Relaxed point defects in InTaO4 (P2/c)

Each is one defect in a periodic cell, named by the atoms that it adds and removes. Nearby atoms may have rearranged, and its site needn't be the most stable one. Unless it was free, the lattice is the bulk crystal's, which may come from another functional.

One interstitial Co atom (CoIn16O64Ta16, charge +2, atomic moments summing to 3 μB), loosely relaxed in r2SCAN:
97
Lattice="9.6849 -5.7991 0.0099 -9.6849 -5.7991 -0.0099 0.2475 -5.7991 -10.3331" pbc="T T T"
O -3.217 -15.101 -9.984
O 1.61 -15.073 -9.991
O -3.242 -9.286 -10.009
O 1.619 -9.271 -10.007
O -3.429 -12.266 -9.868
O 1.392 -12.273 -9.823
O 6.252 -12.288 -9.815
O 1.406 -6.475 -9.819
Ta -2.21 -13.466 -9.072
In -4.642 -10.576 -9.052
In 0.223 -10.569 -9.063
In 0.236 -16.376 -9.041
Ta 2.638 -13.458 -9.042
In 5.054 -10.568 -9.02
Ta -2.201 -7.665 -9.019
Ta 2.638 -7.686 -9.041
O -5.812 -12.275 -8.275
O -0.975 -12.29 -8.27
O 3.886 -12.274 -8.262
O -0.979 -6.466 -8.223
O -1.163 -15.087 -8.082
O -6.02 -9.276 -8.104
O -1.19 -9.301 -8.107
O 3.656 -9.271 -8.076
O 1.571 -13.888 -7.427
O -3.271 -8.106 -7.423
O 1.559 -8.082 -7.413
O 6.394 -8.107 -7.417
O -3.504 -10.926 -7.261
O 1.315 -10.894 -7.249
O 6.195 -10.902 -7.21
O 1.31 -5.088 -7.208
In 0.161 -12.63 -6.466
Ta -7.082 -9.692 -6.505
Ta -2.249 -9.74 -6.501
Ta 2.54 -9.686 -6.483
Ta 7.424 -9.648 -6.525
In -4.686 -6.836 -6.475
In 4.965 -6.825 -6.461
In 0.147 -6.813 -6.435
O -5.881 -10.908 -5.689
O -1.033 -10.921 -5.672
O 3.777 -10.934 -5.735
O -6.063 -8.111 -5.499
O -1.241 -8.133 -5.507
O 3.617 -8.136 -5.459
O 8.4 -8.092 -5.495
O -1.084 -5.065 -5.538
O -3.349 -9.336 -4.862
O -8.172 -9.225 -4.902
O 6.347 -9.387 -4.774
O 1.504 -9.287 -4.834
O 1.286 -12.278 -4.667
O 1.286 -6.475 -4.663
O 6.103 -6.51 -4.661
O -3.572 -6.537 -4.627
In -4.775 -10.582 -3.879
In 0.116 -10.577 -3.88
In 4.692 -10.529 -3.911
Ta -2.337 -7.867 -3.882
Ta -7.169 -7.686 -3.9
Ta 2.511 -7.686 -3.862
Ta 7.359 -7.647 -3.869
Co -2.326 -5.135 -3.855
In 0.335 -4.722 -3.84
O -1.074 -12.302 -3.088
O -5.946 -6.476 -3.095
O -1.094 -6.532 -3.134
O 3.742 -6.48 -3.083
O -1.301 -3.566 -2.961
O -6.162 -9.288 -2.927
O -1.31 -9.331 -2.897
O 3.516 -9.227 -2.86
O 1.406 -8.111 -2.262
O 1.414 -2.334 -2.29
O -3.418 -8.131 -2.249
O 6.315 -8.092 -2.244
O -3.577 -5.063 -2.215
O 1.224 -10.906 -2.07
O 6.061 -5.119 -2.076
O 1.249 -5.132 -2.016
Ta -2.404 -9.74 -1.258
Ta 2.427 -9.691 -1.256
In -4.807 -6.812 -1.322
In 0.03 -6.836 -1.286
In 4.869 -6.83 -1.284
Ta 2.487 -3.887 -1.267
In 0.065 -1.025 -1.289
Ta -2.388 -3.843 -1.225
O -1.152 -10.926 -0.496
O -5.968 -5.088 -0.549
O -1.167 -5.105 -0.539
O 3.713 -5.094 -0.5
O -1.385 -8.104 -0.336
O 3.458 -8.089 -0.324
O -1.363 -2.305 -0.328
O 3.469 -2.285 -0.336

One interstitial Co atom (CoIn16O64Ta16, charge +4, atomic moments summing to 1 μB), loosely relaxed in r2SCAN:
97
Lattice="9.6849 -5.7991 0.0099 -9.6849 -5.7991 -0.0099 0.2475 -5.7991 -10.3331" pbc="T T T"
O -3.208 -15.106 -9.969
O 1.618 -15.076 -9.982
O -3.266 -9.298 -10.002
O 1.614 -9.275 -10.011
O -3.421 -12.248 -9.905
O 1.385 -12.273 -9.823
O 6.265 -12.294 -9.826
O 1.411 -6.482 -9.808
Ta -2.212 -13.44 -9.098
In -4.675 -10.594 -9.052
In 0.236 -10.579 -9.059
In 0.268 -16.392 -9.04
Ta 2.64 -13.445 -9.04
In 5.042 -10.58 -9.022
Ta 2.639 -7.708 -9.039
Ta -2.198 -7.64 -8.994
O -5.816 -12.283 -8.283
O -0.988 -12.294 -8.26
O 3.895 -12.274 -8.258
O -0.987 -6.448 -8.19
O -1.139 -15.097 -8.092
O -6.026 -9.279 -8.11
O -1.2 -9.306 -8.124
O 3.661 -9.276 -8.072
O 1.574 -13.884 -7.427
O -3.258 -8.087 -7.411
O 1.565 -8.099 -7.408
O 6.39 -8.113 -7.404
O -3.508 -10.932 -7.269
O 1.308 -10.899 -7.241
O 6.206 -10.894 -7.205
O 1.268 -5.081 -7.162
Ta 7.434 -9.605 -6.594
In 0.164 -12.633 -6.458
Ta -2.243 -9.754 -6.527
Ta -7.08 -9.68 -6.516
Ta 2.539 -9.697 -6.485
In -4.677 -6.821 -6.468
In 4.935 -6.815 -6.462
In 0.161 -6.847 -6.43
O 3.784 -10.95 -5.739
O -5.893 -10.908 -5.686
O -1.05 -10.919 -5.654
O -6.04 -8.108 -5.496
O -1.234 -8.145 -5.497
O 8.372 -8.101 -5.497
O 3.636 -8.156 -5.44
O -1.194 -5.047 -5.395
O -3.382 -9.304 -4.879
O -8.173 -9.188 -4.924
O 1.519 -9.287 -4.83
O 1.291 -12.27 -4.666
O 6.376 -9.507 -4.696
O 1.259 -6.483 -4.656
O 6.096 -6.529 -4.663
O -3.453 -6.424 -4.58
In -4.796 -10.582 -3.878
In 0.137 -10.579 -3.881
In 4.615 -10.518 -3.902
Ta -2.339 -7.952 -3.885
Ta -7.166 -7.684 -3.903
Ta 2.508 -7.683 -3.859
Ta 7.364 -7.628 -3.869
Co -2.328 -5.077 -3.873
In 0.411 -4.707 -3.849
O -1.213 -6.421 -3.179
O -1.064 -12.323 -3.084
O -5.922 -6.485 -3.1
O 3.736 -6.473 -3.084
O -1.342 -3.699 -3.047
O -6.176 -9.288 -2.928
O -1.281 -9.297 -2.885
O 3.517 -9.191 -2.837
O -3.461 -5.048 -2.359
O -3.426 -8.145 -2.259
O 1.384 -8.108 -2.264
O 1.394 -2.354 -2.307
O 6.341 -8.104 -2.246
O 1.235 -10.905 -2.072
O 6.078 -5.121 -2.095
O 1.242 -5.149 -2.012
In -4.824 -6.848 -1.328
In 0.027 -6.821 -1.286
In 4.864 -6.833 -1.292
Ta 2.489 -3.897 -1.264
In 0.097 -1.013 -1.285
Ta -2.413 -9.755 -1.232
Ta 2.425 -9.681 -1.242
Ta -2.396 -3.802 -1.154
O -5.925 -5.08 -0.595
O -1.147 -10.929 -0.489
O -1.176 -5.099 -0.543
O 3.72 -5.098 -0.507
O -1.398 -8.085 -0.35
O 3.455 -8.085 -0.323
O -1.359 -2.311 -0.342
O 3.462 -2.301 -0.338
